Relaxed structures: P-4m2 Si3Ge(112) [diamond structure (110)] on I-42d CuInS2(110)

2 cells of Si3Ge(112) on 2 of CuInS2(110), with [11-1] along [1-10]; the film is strained by +1.5% and +0.2% in the plane and −0.5% along its normal. The learned potential PET-MAD placed the film on the substrate, for up to three pairs of terminations. DFT then relaxed up to 6 Å on each side of the interface, with the rest of the substrate held and the rest of the film rigid, and the same atoms of each slab alone.

The interface (Cu24Ge24H8In24S48Si72), relaxed in r2SCAN+rVV10:
200
Lattice="4.4591 6.3681 0 -9.0945 6.3681 0 0 0 60.48" pbc="T T F"
S 1.046 3.769 7.279
S -1.272 10.137 7.279
S -1.075 0.843 7.403
S -3.393 7.211 7.403
In -5.427 5.997 8.011
In 1.35 5.997 8.011
Cu -0.854 2.984 8.079
Cu -3.172 9.352 8.079
Cu -4.719 3.312 9.261
Cu 2.058 3.312 9.261
S -2.435 3.916 9.348
S -4.753 10.284 9.348
In -9.027 6.399 9.428
In -2.251 6.399 9.428
S -6.765 7.344 9.568
S 0.012 7.344 9.568
S -5.639 4.064 11.253
S 1.138 4.064 11.253
In -1.183 3.179 11.363
Cu -5.688 6.367 11.363
Cu 1.089 6.367 11.363
In -3.501 9.547 11.363
S -3.504 7.072 11.488
S 3.273 7.072 11.488
S -6.908 7.072 13.199
S -0.131 7.072 13.199
Cu 0 0 13.312
In -4.547 3.184 13.312
In 2.229 3.184 13.312
Cu -2.318 6.368 13.312
S -2.231 4.072 13.425
S -4.549 10.441 13.425
S -1.072 0.888 15.143
S -3.39 7.256 15.143
Cu -1.159 3.184 15.256
In -5.706 6.368 15.256
In 1.071 6.368 15.256
Cu -3.477 9.552 15.256
S 1.028 3.888 15.368
S -1.29 10.256 15.368
S -2.36 3.888 17.086
S -4.678 10.256 17.086
In 0 0 17.199
Cu -4.547 3.184 17.199
Cu 2.23 3.184 17.199
In -2.318 6.368 17.199
S -6.778 7.256 17.312
S -0.001 7.257 17.312
S -5.619 4.072 19.03
S 1.157 4.073 19.03
In -1.159 3.184 19.143
Cu -5.706 6.368 19.143
Cu 1.071 6.368 19.143
In -3.477 9.552 19.143
S -3.519 7.072 19.256
S 3.257 7.072 19.256
S -6.908 7.072 20.973
S -0.131 7.072 20.973
Cu 0 0 21.086
In -4.547 3.184 21.086
In 2.23 3.184 21.086
Cu -2.318 6.368 21.086
S -2.231 4.072 21.199
S -4.549 10.441 21.199
S -1.072 0.888 22.917
S -3.39 7.256 22.917
Cu -1.159 3.184 23.03
In -5.706 6.368 23.03
In 1.071 6.368 23.03
Cu -3.477 9.552 23.03
S 1.028 3.888 23.142
S -1.29 10.256 23.142
S -2.358 3.875 24.873
S -4.675 10.243 24.874
In -9.078 6.359 24.955
In -2.305 6.359 24.954
Cu -6.853 9.528 24.953
Cu -0.074 9.523 24.951
S -6.764 7.246 25.106
S 0.011 7.242 25.108
S -5.608 4.078 26.751
S 1.168 4.08 26.755
In -1.124 3.158 26.906
In -3.44 9.526 26.908
Cu -5.724 6.366 26.986
Cu 1.068 6.369 26.981
S -3.517 7.055 26.997
S 3.268 7.06 27
S -6.894 7.119 28.822
S -0.091 7.149 28.816
S -2.319 4.175 28.929
Cu -2.317 6.53 28.897
S -4.629 10.569 28.924
Cu -0.074 0.201 28.969
In 2.038 3.278 28.956
In -0.312 9.665 28.968
Ge -3.645 7.382 30.632
Si -1.356 1 30.666
Si -1.447 3.344 30.847
Si -5.927 6.656 30.783
Si 0.839 6.703 30.797
Si -6.059 4.305 30.922
Ge 0.732 4.319 30.91
Si -3.774 9.762 30.861
Si -0.373 0.309 32.684
Ge -2.65 4.316 32.692
Si -2.67 6.722 32.713
Ge -7.195 7.469 32.671
Si -0.421 7.466 32.678
Si -4.969 10.678 32.702
Si -4.89 3.461 32.763
Si 1.909 3.498 32.799
Si -1.491 3.504 34.649
Si -6.033 6.697 34.642
Si 0.723 6.665 34.61
Si -3.792 7.468 34.646
Si -3.829 9.838 34.617
Ge -1.47 1.1 34.653
Ge -6.033 4.295 34.68
Si 0.741 4.296 34.673
Si -0.316 0.316 36.598
Si -4.863 3.5 36.598
Si 1.874 3.476 36.561
Si -2.632 4.29 36.574
Si -2.674 6.66 36.561
Si -7.18 7.474 36.574
Ge -0.411 7.467 36.585
Ge -4.958 10.651 36.585
Si -1.468 1.113 38.503
Si -1.51 3.483 38.49
Si -6.016 4.298 38.503
Ge 0.753 4.29 38.514
Si -6.057 6.667 38.49
Si 0.76 6.691 38.527
Ge -3.794 7.474 38.514
Si -3.787 9.875 38.527
Si -0.346 0.306 40.419
Si -4.893 3.491 40.419
Ge -2.63 4.298 40.443
Ge -7.178 7.481 40.443
Si -0.392 7.489 40.432
Si -4.94 10.673 40.432
Si 1.924 3.515 40.456
Si -2.623 6.699 40.456
Si 0.73 6.682 42.348
Si -3.817 9.866 42.348
Ge -1.466 1.121 42.372
Si -1.459 3.522 42.385
Ge -6.014 4.305 42.372
Si 0.772 4.312 42.362
Si -6.007 6.706 42.385
Si -3.776 7.496 42.362
Si -0.295 0.345 44.314
Si -4.843 3.53 44.314
Si 1.895 3.506 44.277
Si -2.611 4.32 44.291
Si -2.653 6.689 44.277
Si -7.159 7.504 44.291
Ge -0.39 7.496 44.301
Ge -4.938 10.681 44.301
Si -1.447 1.143 46.219
Si -1.489 3.513 46.206
Si -5.995 4.327 46.219
Ge 0.774 4.32 46.23
Si -6.036 6.697 46.206
Si 0.781 6.721 46.243
Ge -3.774 7.504 46.23
Si -3.767 9.905 46.243
Si -0.332 0.317 48.126
Si -4.879 3.501 48.126
Si -0.377 7.504 48.144
Si -4.924 10.688 48.144
Si 1.94 3.538 48.17
Ge -2.62 4.319 48.155
Si -2.607 6.722 48.17
Ge -7.167 7.503 48.155
Ge -1.457 1.129 50.082
Si -1.446 3.528 50.089
Ge -6.004 4.313 50.082
Si 0.773 4.324 50.059
Si -5.993 6.712 50.089
Si 0.743 6.685 50.053
Si -3.774 7.508 50.059
Si -3.804 9.869 50.053
Si -0.262 0.325 51.985
Si -4.81 3.509 51.985
Si 1.897 3.502 51.951
Si -2.616 4.338 51.956
Si -2.65 6.687 51.951
Si -7.163 7.522 51.956
Ge -0.412 7.5 51.968
Ge -4.96 10.684 51.968
H -0.959 0.816 53.211
H -1.919 3.885 53.201
H -5.506 4 53.211
H 1.203 3.978 53.187
H 0.296 6.971 53.226
H -6.467 7.069 53.201
H -3.345 7.162 53.187
H -4.251 10.155 53.226

The strained slab of P-4m2 Si3Ge(112) [diamond structure (110)] alone (Ge24H8Si72), relaxed in r2SCAN+rVV10:
104
Lattice="4.4591 6.3681 0 -9.0945 6.3681 0 0 0 36" pbc="T T F"
Ge 0.966 4.171 6.657
Ge -3.581 7.355 6.657
Si -1.439 1.054 6.92
Si -5.986 4.237 6.92
Si -1.113 3.29 7.486
Si 1.003 6.418 7.515
Si -5.66 6.474 7.486
Si -3.544 9.602 7.515
Si -0.334 0.274 8.849
Si -4.882 3.458 8.849
Si 1.834 3.557 8.89
Ge -2.658 4.343 8.905
Si -2.713 6.741 8.89
Ge -7.205 7.527 8.905
Si -0.474 7.476 8.938
Si -5.021 10.66 8.938
Ge -1.457 1.09 10.824
Ge -6.004 4.274 10.824
Si 0.742 4.288 10.842
Si 0.728 6.653 10.833
Si -3.806 7.472 10.842
Si -3.819 9.837 10.833
Si -1.486 3.499 10.864
Si -6.033 6.683 10.864
Si -0.324 0.316 12.797
Si -4.871 3.5 12.797
Si 1.866 3.476 12.761
Si -2.64 4.29 12.773
Si -2.681 6.66 12.761
Si -7.187 7.474 12.773
Ge -0.419 7.467 12.784
Ge -4.966 10.651 12.784
Si -1.476 1.113 14.703
Si -1.517 3.483 14.689
Si -6.023 4.298 14.703
Ge 0.746 4.29 14.713
Si -6.064 6.667 14.689
Si 0.752 6.691 14.726
Ge -3.802 7.474 14.713
Si -3.795 9.875 14.726
Si -0.353 0.307 16.619
Si -4.9 3.491 16.619
Ge -2.638 4.298 16.642
Ge -7.185 7.482 16.642
Si -0.4 7.489 16.632
Si -4.947 10.673 16.632
Si 1.917 3.515 16.655
Si -2.631 6.699 16.655
Si 0.723 6.682 18.547
Si -3.824 9.866 18.547
Ge -1.474 1.121 18.571
Si -1.467 3.522 18.584
Ge -6.021 4.305 18.571
Si 0.764 4.312 18.561
Si -6.014 6.706 18.584
Si -3.783 7.497 18.561
Si -0.303 0.346 20.513
Si -4.85 3.53 20.513
Si 1.887 3.506 20.477
Si -2.619 4.32 20.49
Si -2.66 6.69 20.477
Si -7.166 7.504 20.49
Ge -0.398 7.497 20.5
Ge -4.945 10.681 20.5
Si -1.455 1.143 22.419
Si -1.496 3.513 22.406
Si -6.002 4.327 22.419
Ge 0.766 4.32 22.429
Si -6.043 6.697 22.406
Si 0.773 6.721 22.442
Ge -3.781 7.504 22.429
Si -3.774 9.905 22.442
Si -0.339 0.317 24.325
Si -4.886 3.501 24.325
Si -0.384 7.504 24.343
Si -4.931 10.688 24.343
Si 1.933 3.539 24.369
Ge -2.628 4.319 24.354
Si -2.614 6.723 24.369
Ge -7.175 7.503 24.354
Ge -1.464 1.129 26.281
Si -1.454 3.528 26.288
Ge -6.012 4.313 26.281
Si 0.766 4.324 26.258
Si -6.001 6.712 26.288
Si 0.736 6.685 26.252
Si -3.781 7.508 26.258
Si -3.812 9.869 26.252
Si 1.89 3.503 28.15
Si -2.657 6.687 28.15
Si -0.27 0.325 28.184
Si -4.817 3.509 28.184
Si -2.623 4.338 28.155
Si -7.171 7.522 28.155
Ge -0.42 7.5 28.167
Ge -4.967 10.684 28.167
H -0.966 0.816 29.41
H -1.927 3.886 29.4
H -5.514 4 29.41
H 1.195 3.978 29.386
H 0.289 6.971 29.425
H -6.474 7.069 29.4
H -3.352 7.162 29.386
H -4.258 10.155 29.425
